Relaxed structures from a DFT study of Cu on Si's site at the Si core of the basal 90° Shockley partial in SiC (P63mc)

They can include metastable forms and reference structures, such as a clean host or a free molecule. Learned potentials proposed many of the starting structures, and made any amorphous part.

The defect in the dipole's cell (C448CuSi447, charge +1), relaxed in r2SCAN:
896
Lattice="19.5527 -20.1928 -1.5565 17.7566 20.1928 1.5522 0 0 12.3107" pbc="T T T"
Si 8.974 -2.386 -0.184
C 8.89 -5.504 -0.063
C 17.573 -17.965 -0.018
Si 19.368 -17.342 -0.012
C 19.453 -15.449 -0.013
Si 15.939 -14.793 -0.015
Si 21.243 -14.824 -0.013
C 15.97 -12.904 -0.013
C 21.283 -12.921 -0.014
Si 14.207 -12.271 -0.013
Si 19.513 -12.287 -0.013
Si 24.853 -12.312 -0.02
C 14.205 -10.4 -0.013
C 19.521 -10.395 -0.011
C 24.865 -10.399 -0.014
Si 12.43 -9.788 -0.015
Si 17.744 -9.764 -0.011
Si 23.084 -9.757 -0.011
Si 28.433 -9.764 -0.016
C 12.412 -7.915 -0.019
C 17.722 -7.871 -0.009
C 23.076 -7.845 -0.008
C 28.441 -7.832 -0.009
Si 8.883 -7.352 -0.035
Si 14.172 -7.281 -0.011
Si 19.491 -7.24 -0.007
Si 24.858 -7.204 -0.007
Si 30.233 -7.207 -0.017
C 14.131 -5.405 -0.007
C 19.44 -5.349 -0.004
C 24.831 -5.288 -0.001
C 30.256 -5.284 -0.021
Si 10.644 -4.886 -0.018
Si 5.408 -4.813 -0.021
Si 15.875 -4.747 -0.004
Si 21.203 -4.705 -0.004
Si 32.078 -4.688 -0.014
Si 26.623 -4.636 0.022
C 10.653 -3.056 -0.007
C 5.489 -2.926 -0.019
C 15.776 -2.857 0.005
C 21.095 -2.809 -0.003
C 32.151 -2.779 -0.021
Si 13.99 -2.254 0.006
Si 3.788 -2.239 0.01
Si 19.271 -2.198 0.001
Si 24.697 -2.135 0.017
Si 30.364 -2.108 -0.036
C 13.787 -0.366 0.031
C 19.069 -0.313 0.006
C 36.003 -0.303 -0.009
C 26.578 -2.703 0.068
C 4.052 -0.346 0.069
Si 5.931 0.243 0.122
Si 11.992 0.229 0.073
Si 27.193 0.571 0.211
Si 9.406 0.204 1.202
C 8.071 -3.028 1.363
C 8.968 2.095 1.413
C 20.228 -17.98 1.53
C 22.118 -15.466 1.528
C 16.803 -15.433 1.523
Si 23.92 -14.852 1.521
Si 18.584 -14.808 1.525
C 13.327 -12.88 1.526
C 18.622 -12.912 1.526
C 23.953 -12.94 1.521
Si 16.857 -12.279 1.525
Si 22.179 -12.296 1.525
C 11.549 -10.41 1.525
C 16.86 -10.397 1.526
C 22.191 -10.394 1.527
C 27.54 -10.409 1.522
Si 9.773 -9.806 1.523
Si 15.086 -9.774 1.526
Si 20.409 -9.761 1.528
Si 25.76 -9.758 1.525
C 9.765 -7.943 1.511
C 15.064 -7.892 1.526
C 20.393 -7.86 1.531
C 25.762 -7.833 1.531
Si 11.53 -7.323 1.526
Si 16.825 -7.255 1.53
Si 22.169 -7.225 1.531
Si 27.548 -7.193 1.534
C 6.256 -5.457 1.516
C 11.509 -5.463 1.53
C 16.775 -5.37 1.534
C 22.123 -5.326 1.535
C 27.553 -5.269 1.545
Si 8.029 -4.877 1.457
Si 13.242 -4.786 1.531
Si 18.528 -4.725 1.535
Si 23.895 -4.673 1.536
Si 29.375 -4.652 1.53
C 2.886 -2.871 1.54
C 13.169 -2.896 1.544
C 18.417 -2.832 1.54
C 23.795 -2.768 1.535
C 29.429 -2.74 1.527
Si 6.372 -2.358 1.526
Si 11.396 -2.31 1.528
Si 16.612 -2.216 1.546
Si 21.949 -2.17 1.538
Si 33.109 -2.173 1.522
C 1.341 -0.317 1.548
C 21.721 -0.288 1.539
C 33.345 -0.279 1.494
Si 19.909 0.329 1.544
Si 35.155 0.337 1.52
Cu 25.11 0.401 1.502
Si 29.876 0.425 1.496
C 3.351 2.193 1.549
C 19.735 2.22 1.548
C 30.065 2.3 1.547
Si 5.181 2.796 1.543
Si 10.754 2.757 1.517
Si 16.157 2.822 1.55
Si 31.855 2.899 1.536
C 5.248 4.697 1.535
C 10.689 4.659 1.532
C 16.07 4.712 1.546
C 21.401 4.748 1.55
C 31.917 4.782 1.538
Si 7.056 5.306 1.509
Si 12.47 5.315 1.541
Si 17.839 5.355 1.546
Si 28.433 5.459 1.545
C 7.077 7.229 1.527
C 12.444 7.226 1.542
C 17.799 7.25 1.545
C 23.122 7.274 1.548
C 28.426 7.32 1.54
Si 10.655 7.852 1.538
Si 16.013 7.87 1.545
Si 21.343 7.885 1.546
Si 26.652 7.916 1.546
C 10.658 9.772 1.542
C 16.007 9.765 1.544
C 21.331 9.762 1.543
C 26.644 9.775 1.538
Si 14.229 10.402 1.544
Si 19.558 10.395 1.544
Si 24.868 10.383 1.54
C 24.866 12.249 1.535
C 14.25 12.31 1.546
C 19.572 12.286 1.544
Si 16.04 12.929 1.546
Si 21.347 12.898 1.542
C 16.093 14.825 1.547
C 21.388 14.78 1.542
Si 17.89 15.449 1.548
Si 16.252 17.994 1.549
Si 27.624 -2.108 1.589
C 11.156 -0.421 1.594
C 16.398 -0.331 1.562
Si 3.15 0.302 1.566
Si 14.573 0.285 1.586
C 14.386 2.178 1.553
C 24.954 2.388 1.583
Si 21.476 2.867 1.552
Si 26.693 2.973 1.614
C 26.669 4.834 1.567
Si 23.151 5.393 1.555
C 18 17.346 1.553
C 27.973 -0.213 1.685
C 6.744 -0.523 1.758
C 8.277 -0.527 2.472
Si 8.808 -2.357 2.906
Si 8.883 -7.339 3.045
C 8.878 -5.48 3.02
C 30.763 -0.245 2.981
Si 32.535 0.364 3.034
Si 7.942 2.718 2.972
C 7.954 4.641 3.026
C 17.568 -17.964 3.059
Si 19.364 -17.341 3.065
C 19.45 -15.448 3.064
Si 15.95 -14.781 3.064
Si 21.241 -14.823 3.064
C 15.977 -12.897 3.065
C 21.281 -12.92 3.064
Si 14.21 -12.273 3.066
Si 19.511 -12.287 3.065
Si 24.855 -12.314 3.058
C 14.207 -10.402 3.066
C 19.521 -10.395 3.067
C 24.867 -10.4 3.064
Si 12.433 -9.792 3.063
Si 17.743 -9.765 3.067
Si 23.084 -9.758 3.066
Si 28.433 -9.763 3.064
C 12.419 -7.925 3.059
C 17.721 -7.872 3.069
C 23.076 -7.845 3.069
C 28.441 -7.831 3.073
Si 14.174 -7.282 3.064
Si 19.49 -7.24 3.07
Si 24.858 -7.203 3.069
Si 30.233 -7.206 3.073
C 14.134 -5.405 3.066
C 19.438 -5.35 3.074
C 24.83 -5.288 3.071
C 30.257 -5.284 3.079
Si 5.409 -4.818 3.065
Si 10.618 -4.83 3.05
Si 15.875 -4.745 3.073
Si 21.201 -4.705 3.073
Si 32.083 -4.696 3.071
Si 26.617 -4.626 3.076
C 5.495 -2.941 3.073
C 10.575 -2.936 3.058
C 15.773 -2.852 3.082
C 21.089 -2.811 3.075
C 32.168 -2.797 3.072
C 26.566 -2.688 3.077
Si 3.784 -2.248 3.079
Si 13.981 -2.247 3.088
Si 19.267 -2.197 3.079
Si 24.686 -2.107 3.052
Si 30.395 -2.115 3.062
C 3.971 -0.35 3.108
C 13.703 -0.365 3.143
C 19.056 -0.313 3.077
C 35.993 -0.302 3.069
C 24.332 -0.225 3.138
Si 5.765 0.24 3.146
Si 0.5 0.321 3.09
Si 17.252 0.312 3.089
Si 22.544 0.367 3.081
C 6.068 2.13 3.067
C 11.664 2.12 3.088
C 17.075 2.205 3.086
C 22.355 2.251 3.097
C 32.698 2.255 3.067
Si 2.486 2.83 3.091
Si 13.455 2.782 3.092
Si 18.828 2.844 3.085
Si 24.081 2.899 3.13
Si 34.481 2.871 3.07
Si 29.281 3.01 3.097
C 13.379 4.681 3.083
C 18.744 4.73 3.085
C 24.038 4.787 3.101
C 29.303 4.856 3.081
Si 9.759 5.278 3.066
Si 15.158 5.335 3.085
Si 20.501 5.374 3.087
Si 25.786 5.438 3.106
Si 31.073 5.442 3.079
C 9.758 7.208 3.075
C 15.123 7.239 3.084
C 20.465 7.261 3.084
C 25.772 7.305 3.088
Si 7.978 7.861 3.07
Si 13.333 7.86 3.083
Si 18.683 7.878 3.084
Si 23.995 7.901 3.085
Si 29.312 7.921 3.081
C 13.332 9.768 3.083
C 18.673 9.765 3.083
C 23.984 9.766 3.08
Si 11.553 10.418 3.081
Si 16.899 10.399 3.083
Si 22.211 10.389 3.082
C 11.567 12.345 3.084
C 16.918 12.298 3.084
C 22.217 12.269 3.08
Si 18.7 12.918 3.084
Si 23.99 12.868 3.074
Si 13.366 12.951 3.083
C 18.752 14.807 3.085
C 13.408 14.854 3.083
Si 20.538 15.427 3.084
Si 15.219 15.467 3.085
C 15.32 17.368 3.085
Si 18.909 17.979 3.093
Si 11.822 0.22 3.189
C 27.538 2.389 3.159
Si 27.829 0.579 3.447
Si 8.339 0.213 4.294
C 8.057 -3.007 4.496
Si 29.947 0.537 4.463
C 8.796 2.081 4.503
C 20.226 -17.979 4.603
Si 22.036 -17.36 4.608
C 22.117 -15.464 4.602
C 16.804 -15.434 4.602
Si 23.919 -14.85 4.596
Si 18.584 -14.809 4.604
C 13.324 -12.887 4.604
C 18.623 -12.912 4.604
C 23.953 -12.939 4.597
Si 16.858 -12.279 4.605
Si 22.178 -12.296 4.602
C 11.55 -10.408 4.602
C 16.86 -10.396 4.606
C 22.191 -10.394 4.605
C 27.539 -10.411 4.599
Si 9.774 -9.806 4.598
Si 15.086 -9.772 4.604
Si 20.41 -9.76 4.606
Si 25.76 -9.757 4.603
C 9.766 -7.944 4.583
C 15.063 -7.889 4.605
C 20.394 -7.858 4.609
C 25.76 -7.831 4.608
Si 11.529 -7.321 4.589
Si 16.825 -7.254 4.607
Si 22.17 -7.223 4.609
Si 27.543 -7.183 4.612
C 6.257 -5.463 4.597
C 11.508 -5.457 4.583
C 16.774 -5.369 4.612
C 22.126 -5.322 4.612
C 27.532 -5.245 4.623
Si 8.021 -4.868 4.556
Si 13.249 -4.797 4.605
Si 18.527 -4.725 4.613
Si 23.903 -4.672 4.609
Si 29.336 -4.608 4.607
C 2.888 -2.866 4.62
C 13.184 -2.917 4.616
C 18.416 -2.831 4.618
C 23.807 -2.759 4.611
C 29.33 -2.631 4.601
Si 11.416 -2.364 4.628
Si 6.376 -2.299 4.609
Si 16.614 -2.216 4.621
Si 21.944 -2.166 4.613
Si 33.12 -2.175 4.602
C 1.355 -0.318 4.637
C 16.41 -0.33 4.628
C 21.673 -0.29 4.605
C 33.339 -0.281 4.588
Si 14.598 0.287 4.644
Si 19.883 0.33 4.617
Si 35.149 0.338 4.606
C 3.365 2.188 4.633
C 14.401 2.18 4.626
C 19.72 2.221 4.625
C 30.138 2.385 4.616
Si 10.684 2.684 4.6
Si 5.201 2.781 4.627
Si 16.163 2.825 4.625
Si 21.459 2.869 4.629
Si 31.89 2.937 4.613
C 10.656 4.619 4.611
C 5.255 4.687 4.615
C 16.074 4.714 4.623
C 21.393 4.751 4.627
C 26.664 4.836 4.649
C 31.939 4.808 4.615
Si 7.064 5.293 4.588
Si 12.453 5.295 4.618
Si 17.841 5.357 4.624
Si 23.139 5.412 4.632
Si 28.428 5.453 4.63
C 7.08 7.221 4.604
C 12.436 7.215 4.619
C 17.801 7.251 4.623
C 23.117 7.286 4.623
C 28.427 7.317 4.622
Si 10.653 7.853 4.615
Si 16.014 7.87 4.622
Si 21.339 7.889 4.623
Si 26.652 7.916 4.625
C 10.658 9.773 4.618
C 16.007 9.766 4.621
C 21.328 9.765 4.621
C 26.644 9.774 4.615
Si 14.23 10.404 4.62
Si 19.557 10.396 4.622
Si 24.868 10.385 4.617
C 14.25 12.313 4.621
C 19.571 12.286 4.622
C 24.867 12.254 4.612
Si 16.04 12.931 4.622
Si 21.346 12.898 4.62
C 16.093 14.826 4.623
C 21.388 14.778 4.621
Si 17.89 15.451 4.625
C 17.999 17.35 4.63
Si 16.249 17.995 4.625
Si 27.379 -2.066 4.672
C 6.593 -0.403 4.688
Si 3.177 0.297 4.665
Si 25.096 0.386 4.658
C 24.96 2.285 4.661
Si 26.668 2.98 4.683
C 11.027 -0.534 4.838
C 26.878 -0.232 4.803
C 9.484 -0.555 5.513
Si 8.975 -2.386 5.971
C 17.576 -17.965 6.136
Si 19.37 -17.341 6.143
C 19.454 -15.449 6.143
Si 15.942 -14.792 6.141
Si 21.244 -14.824 6.143
C 15.971 -12.903 6.142
C 21.283 -12.921 6.142
Si 14.208 -12.271 6.141
Si 19.513 -12.287 6.142
Si 24.853 -12.312 6.135
C 14.205 -10.399 6.142
C 19.521 -10.395 6.144
C 24.865 -10.399 6.141
Si 12.43 -9.787 6.14
Si 17.743 -9.764 6.144
Si 23.084 -9.757 6.144
Si 28.433 -9.764 6.139
C 12.412 -7.915 6.136
C 17.721 -7.871 6.146
C 23.076 -7.844 6.147
C 28.442 -7.833 6.145
Si 8.883 -7.352 6.12
Si 14.172 -7.28 6.144
Si 19.49 -7.24 6.148
Si 24.857 -7.202 6.147
Si 30.234 -7.209 6.136
C 8.89 -5.504 6.093
C 14.132 -5.404 6.148
C 30.259 -5.29 6.131
Si 10.645 -4.886 6.137
Si 5.408 -4.812 6.134
Si 32.08 -4.692 6.14
C 10.653 -3.056 6.148
C 5.489 -2.926 6.136
C 32.159 -2.784 6.133
Si 30.374 -2.112 6.119
C 24.227 -0.265 6.147
C 36 -0.303 6.141
C 30.637 -0.219 6.06
Si 22.482 0.352 6.147
Si 32.493 0.373 6.113
C 11.691 2.121 6.144
C 32.697 2.257 6.148
Si 7.953 2.722 6.091
C 7.958 4.644 6.126
Si 9.76 5.281 6.145
Si 7.978 7.861 6.146
C 19.437 -5.35 6.151
C 24.829 -5.286 6.154
Si 15.876 -4.747 6.152
Si 21.201 -4.706 6.152
Si 26.618 -4.623 6.185
C 15.777 -2.855 6.161
C 21.086 -2.811 6.154
C 26.563 -2.685 6.243
Si 13.991 -2.253 6.162
Si 3.788 -2.239 6.165
Si 19.265 -2.196 6.158
Si 24.642 -2.116 6.18
C 13.789 -0.366 6.187
C 4.052 -0.346 6.225
C 19.052 -0.312 6.166
Si 11.993 0.229 6.229
Si 0.494 0.323 6.162
Si 17.24 0.312 6.174
C 6.098 2.14 6.183
C 17.069 2.204 6.168
C 22.346 2.248 6.163
C 27.519 2.357 6.225
Si 13.467 2.794 6.156
Si 18.824 2.842 6.167
Si 24.061 2.941 6.169
Si 34.481 2.869 6.153
Si 29.271 2.951 6.17
C 13.384 4.688 6.158
C 18.742 4.729 6.165
C 24.028 4.806 6.164
C 29.295 4.822 6.164
Si 15.161 5.338 6.16
Si 20.499 5.375 6.166
Si 25.781 5.449 6.179
Si 31.066 5.429 6.156
C 9.759 7.21 6.152
C 15.125 7.24 6.16
C 20.464 7.262 6.164
C 25.77 7.312 6.166
Si 13.335 7.859 6.157
Si 18.683 7.879 6.163
Si 23.994 7.904 6.163
Si 29.313 7.924 6.158
C 13.334 9.765 6.158
C 18.672 9.765 6.161
C 23.983 9.769 6.157
Si 11.555 10.413 6.158
Si 16.898 10.399 6.161
Si 22.21 10.39 6.159
C 11.573 12.333 6.16
C 16.918 12.298 6.161
C 22.217 12.269 6.158
Si 13.368 12.948 6.162
Si 18.699 12.919 6.161
Si 23.991 12.866 6.153
C 13.414 14.849 6.163
C 18.752 14.809 6.162
Si 20.538 15.43 6.162
Si 15.222 15.466 6.163
C 15.327 17.366 6.164
Si 18.91 17.98 6.172
Si 5.931 0.243 6.277
Si 27.171 0.544 6.52
Si 9.407 0.204 7.358
C 8.071 -3.028 7.518
Si 8.029 -4.877 7.613
C 33.353 -0.281 7.646
Si 25.082 0.541 7.565
C 8.969 2.095 7.569
C 20.228 -17.98 7.686
C 22.118 -15.466 7.683
C 16.806 -15.431 7.679
Si 23.92 -14.852 7.676
Si 18.586 -14.807 7.68
C 13.327 -12.879 7.68
C 18.623 -12.911 7.681
C 23.953 -12.94 7.676
Si 16.858 -12.279 7.68
Si 22.179 -12.296 7.68
C 11.55 -10.408 7.68
C 16.861 -10.396 7.682
C 22.191 -10.394 7.682
C 27.54 -10.41 7.677
Si 9.773 -9.805 7.678
Si 15.086 -9.773 7.681
Si 20.409 -9.762 7.684
Si 25.76 -9.758 7.68
C 9.765 -7.942 7.667
C 15.064 -7.891 7.682
C 20.392 -7.862 7.686
C 25.762 -7.833 7.685
Si 11.53 -7.323 7.681
Si 16.825 -7.255 7.685
Si 22.166 -7.227 7.687
Si 27.549 -7.194 7.688
C 6.256 -5.457 7.671
C 11.51 -5.463 7.685
C 16.774 -5.37 7.69
C 22.118 -5.331 7.691
C 27.557 -5.272 7.698
Si 13.243 -4.785 7.686
Si 18.528 -4.725 7.692
Si 23.89 -4.681 7.691
Si 29.385 -4.661 7.684
C 2.885 -2.871 7.696
C 13.169 -2.895 7.7
C 18.416 -2.831 7.699
C 23.774 -2.788 7.697
C 29.454 -2.762 7.681
Si 6.372 -2.358 7.681
Si 11.397 -2.31 7.683
Si 16.612 -2.216 7.703
Si 21.938 -2.176 7.697
Si 33.115 -2.175 7.676
C 11.157 -0.421 7.75
C 1.338 -0.317 7.702
C 16.398 -0.33 7.724
C 21.691 -0.294 7.703
Si 3.149 0.302 7.721
Si 14.573 0.285 7.744
Si 19.893 0.329 7.707
Si 35.158 0.337 7.673
Si 29.934 0.395 7.659
C 3.35 2.194 7.704
C 14.386 2.178 7.71
C 19.727 2.221 7.705
C 30.087 2.288 7.704
C 24.915 2.39 7.712
Si 5.181 2.796 7.699
Si 10.754 2.757 7.672
Si 16.156 2.822 7.707
Si 21.467 2.867 7.703
Si 31.862 2.897 7.692
Si 26.663 3.002 7.748
C 5.248 4.697 7.69
C 10.689 4.659 7.687
C 16.07 4.712 7.702
C 21.397 4.75 7.706
C 31.922 4.781 7.694
C 26.666 4.852 7.724
Si 7.056 5.306 7.664
Si 12.47 5.315 7.697
Si 17.839 5.356 7.703
Si 23.144 5.409 7.71
Si 28.428 5.465 7.697
C 7.077 7.229 7.682
C 12.445 7.226 7.697
C 17.8 7.25 7.702
C 23.119 7.284 7.704
C 28.427 7.326 7.695
Si 10.655 7.852 7.693
Si 16.013 7.87 7.7
Si 21.341 7.889 7.702
Si 26.652 7.921 7.701
C 10.658 9.772 7.696
C 16.007 9.765 7.7
C 21.329 9.765 7.699
C 26.644 9.778 7.693
Si 14.229 10.402 7.699
Si 19.557 10.397 7.7
Si 24.867 10.384 7.696
C 24.866 12.25 7.691
C 14.25 12.309 7.7
C 19.571 12.287 7.699
Si 16.04 12.929 7.7
Si 21.347 12.899 7.697
C 16.093 14.825 7.701
C 21.388 14.78 7.698
Si 17.89 15.45 7.703
C 18 17.347 7.708
Si 16.252 17.994 7.703
Si 27.664 -2.1 7.75
C 6.744 -0.523 7.913
C 28.166 -0.242 7.867
C 8.277 -0.527 8.627
Si 8.808 -2.357 9.061
C 24.42 -0.242 9.132
Si 7.942 2.718 9.127
C 17.571 -17.964 9.217
Si 19.366 -17.34 9.222
C 19.451 -15.448 9.22
Si 15.952 -14.778 9.218
Si 21.241 -14.823 9.22
C 15.977 -12.895 9.22
C 21.282 -12.92 9.219
Si 14.21 -12.273 9.221
Si 19.512 -12.287 9.221
Si 24.855 -12.314 9.213
C 14.207 -10.402 9.221
C 19.52 -10.395 9.223
C 24.867 -10.4 9.219
Si 12.433 -9.792 9.219
Si 17.742 -9.765 9.222
Si 23.085 -9.758 9.221
Si 28.433 -9.764 9.219
C 12.419 -7.925 9.215
C 17.721 -7.873 9.224
C 23.077 -7.846 9.225
C 28.442 -7.834 9.227
Si 8.883 -7.339 9.201
Si 14.174 -7.282 9.219
Si 19.49 -7.241 9.226
Si 24.858 -7.204 9.225
Si 30.235 -7.21 9.228
C 8.878 -5.48 9.176
C 14.134 -5.405 9.221
C 19.437 -5.351 9.23
C 24.833 -5.29 9.226
C 30.262 -5.291 9.235
Si 5.409 -4.818 9.22
Si 10.618 -4.83 9.206
Si 15.875 -4.745 9.229
Si 21.201 -4.708 9.231
Si 32.088 -4.699 9.226
Si 26.623 -4.631 9.224
C 5.494 -2.941 9.228
C 10.575 -2.936 9.213
C 15.773 -2.852 9.238
C 21.087 -2.813 9.239
C 32.18 -2.802 9.228
C 26.576 -2.696 9.221
Si 3.783 -2.248 9.235
Si 13.981 -2.247 9.244
Si 19.268 -2.199 9.239
Si 24.69 -2.124 9.194
Si 30.414 -2.118 9.215
C 19.063 -0.314 9.247
C 30.816 -0.251 9.157
C 35.993 -0.301 9.226
Si 0.5 0.321 9.246
Si 22.565 0.361 9.211
Si 32.564 0.364 9.199
C 6.067 2.13 9.222
C 11.664 2.12 9.244
C 17.077 2.204 9.245
C 22.36 2.247 9.242
C 32.71 2.256 9.225
Si 2.486 2.83 9.246
Si 13.455 2.782 9.248
Si 18.83 2.843 9.243
Si 34.487 2.873 9.227
Si 29.283 3.008 9.234
C 7.954 4.641 9.181
C 13.379 4.681 9.238
C 18.745 4.729 9.243
C 29.302 4.855 9.231
Si 9.759 5.278 9.221
Si 15.158 5.335 9.241
Si 20.502 5.374 9.244
Si 31.074 5.442 9.231
C 9.758 7.208 9.231
C 15.123 7.239 9.239
C 20.465 7.261 9.242
C 25.771 7.315 9.244
Si 7.978 7.861 9.225
Si 13.334 7.86 9.238
Si 18.684 7.878 9.24
Si 23.994 7.904 9.243
Si 29.313 7.924 9.234
C 13.332 9.767 9.238
C 18.673 9.765 9.238
C 23.983 9.769 9.237
Si 11.554 10.417 9.236
Si 16.898 10.399 9.238
Si 22.211 10.391 9.237
C 11.568 12.342 9.238
C 16.918 12.298 9.239
C 22.216 12.27 9.236
Si 13.366 12.949 9.237
Si 18.699 12.918 9.239
Si 23.99 12.869 9.229
C 18.752 14.808 9.241
C 13.41 14.851 9.237
Si 20.538 15.427 9.239
Si 15.221 15.466 9.24
C 15.324 17.366 9.24
Si 18.908 17.979 9.248
C 3.97 -0.35 9.263
C 13.702 -0.365 9.3
Si 5.765 0.24 9.301
Si 11.822 0.22 9.345
Si 17.255 0.312 9.253
C 27.532 2.383 9.288
Si 24.07 2.937 9.253
C 24.033 4.804 9.257
Si 25.782 5.453 9.256
Si 27.892 0.576 9.547
Si 8.339 0.213 10.449
Si 29.98 0.55 10.61
C 9.766 -7.945 10.739
Si 11.529 -7.321 10.745
C 11.508 -5.457 10.738
Si 8.02 -4.868 10.712
C 8.057 -3.007 10.652
C 29.337 -2.635 10.75
Si 25.146 0.389 10.691
C 8.796 2.081 10.658
Si 7.064 5.293 10.743
C 20.227 -17.979 10.76
Si 22.036 -17.36 10.764
C 22.118 -15.464 10.758
C 16.802 -15.434 10.758
Si 23.919 -14.85 10.752
Si 18.584 -14.808 10.76
C 13.323 -12.887 10.759
C 18.623 -12.912 10.76
C 23.953 -12.939 10.752
Si 16.858 -12.279 10.761
Si 22.178 -12.296 10.757
C 11.55 -10.41 10.758
C 16.86 -10.396 10.762
C 22.191 -10.394 10.76
C 27.539 -10.411 10.755
Si 9.774 -9.807 10.753
Si 15.086 -9.772 10.76
Si 20.41 -9.761 10.761
Si 25.76 -9.758 10.758
C 15.063 -7.889 10.76
C 20.394 -7.858 10.764
C 25.761 -7.832 10.764
Si 16.825 -7.255 10.763
Si 22.171 -7.224 10.764
Si 27.545 -7.187 10.765
C 6.257 -5.463 10.752
C 16.773 -5.37 10.767
C 22.129 -5.323 10.768
C 27.536 -5.252 10.774
Si 13.248 -4.797 10.761
Si 18.527 -4.726 10.77
Si 23.907 -4.675 10.767
Si 29.34 -4.614 10.759
C 2.888 -2.866 10.776
C 13.183 -2.917 10.771
C 18.415 -2.833 10.776
C 23.823 -2.759 10.76
Si 11.415 -2.364 10.783
Si 6.375 -2.299 10.764
Si 16.613 -2.217 10.778
Si 21.962 -2.173 10.77
Si 33.123 -2.175 10.76
Si 27.399 -2.089 10.803
C 6.593 -0.403 10.843
C 1.355 -0.317 10.794
C 16.411 -0.331 10.787
C 21.744 -0.291 10.765
C 33.349 -0.281 10.758
Si 3.177 0.297 10.82
Si 14.598 0.287 10.8
Si 19.915 0.33 10.777
Si 35.155 0.338 10.769
C 3.365 2.188 10.788
C 14.402 2.18 10.782
C 19.733 2.219 10.783
C 24.967 2.281 10.772
C 30.142 2.396 10.764
Si 10.684 2.684 10.756
Si 5.201 2.781 10.782
Si 16.165 2.825 10.782
Si 21.473 2.864 10.781
Si 31.897 2.943 10.764
Si 26.667 2.991 10.801
C 10.656 4.619 10.767
C 5.255 4.687 10.77
C 16.075 4.714 10.779
C 21.399 4.747 10.783
C 26.665 4.84 10.795
C 31.941 4.812 10.769
Si 12.453 5.295 10.774
Si 17.842 5.357 10.78
Si 23.144 5.407 10.788
Si 28.429 5.456 10.777
C 7.08 7.221 10.76
C 12.436 7.215 10.774
C 17.801 7.251 10.779
C 23.119 7.283 10.785
C 28.427 7.319 10.775
Si 10.653 7.853 10.77
Si 16.014 7.87 10.777
Si 21.341 7.888 10.781
Si 26.652 7.917 10.78
C 10.658 9.772 10.774
C 16.008 9.765 10.777
C 21.329 9.764 10.777
C 26.644 9.775 10.771
Si 14.23 10.404 10.776
Si 19.557 10.396 10.777
Si 24.868 10.385 10.773
C 14.25 12.312 10.777
C 19.571 12.286 10.777
C 24.867 12.254 10.768
Si 16.04 12.93 10.778
Si 21.346 12.898 10.776
C 16.093 14.826 10.779
C 21.387 14.778 10.776
Si 17.89 15.451 10.78
C 18 17.35 10.786
Si 16.25 17.994 10.782
C 26.914 -0.245 10.878
C 11.026 -0.534 10.993
C 9.483 -0.555 11.669
C 24.354 -0.263 12.192
C 30.61 -0.21 12.227
Si 7.953 2.722 12.246
Si 0.496 0.323 12.32
Si 17.248 0.311 12.327
Si 22.56 0.366 12.321
Si 32.488 0.375 12.275
C 6.098 2.14 12.338
C 11.691 2.121 12.299
C 17.075 2.204 12.323
C 22.367 2.247 12.32
C 32.691 2.259 12.305
Si 13.467 2.794 12.311
Si 18.831 2.841 12.322
Si 24.093 2.894 12.314
Si 34.48 2.87 12.309
Si 29.279 2.963 12.312
C 7.958 4.644 12.281
C 13.384 4.688 12.313
C 18.745 4.728 12.32
C 24.043 4.78 12.326
C 29.292 4.825 12.315
Si 9.76 5.281 12.301
Si 15.161 5.338 12.315
Si 20.502 5.372 12.321
Si 25.788 5.439 12.334
Si 31.067 5.431 12.309
C 9.759 7.21 12.308
C 15.125 7.24 12.315
C 20.465 7.259 12.319
C 25.772 7.305 12.321
Si 7.978 7.861 12.302
Si 13.334 7.859 12.312
Si 18.683 7.878 12.318
Si 23.996 7.901 12.32
Si 29.312 7.923 12.312
C 13.334 9.765 12.314
C 18.673 9.764 12.316
C 23.985 9.767 12.314
Si 11.555 10.413 12.314
Si 16.898 10.399 12.316
Si 22.212 10.389 12.315
C 11.573 12.333 12.318
C 16.918 12.298 12.317
C 22.217 12.268 12.313
Si 13.368 12.948 12.318
Si 18.7 12.918 12.316
Si 23.991 12.866 12.308
C 13.414 14.849 12.321
C 18.752 14.809 12.318
Si 20.538 15.43 12.318
Si 15.223 15.466 12.319
C 15.329 17.365 12.322
Si 18.911 17.98 12.328
C 27.512 2.36 12.352
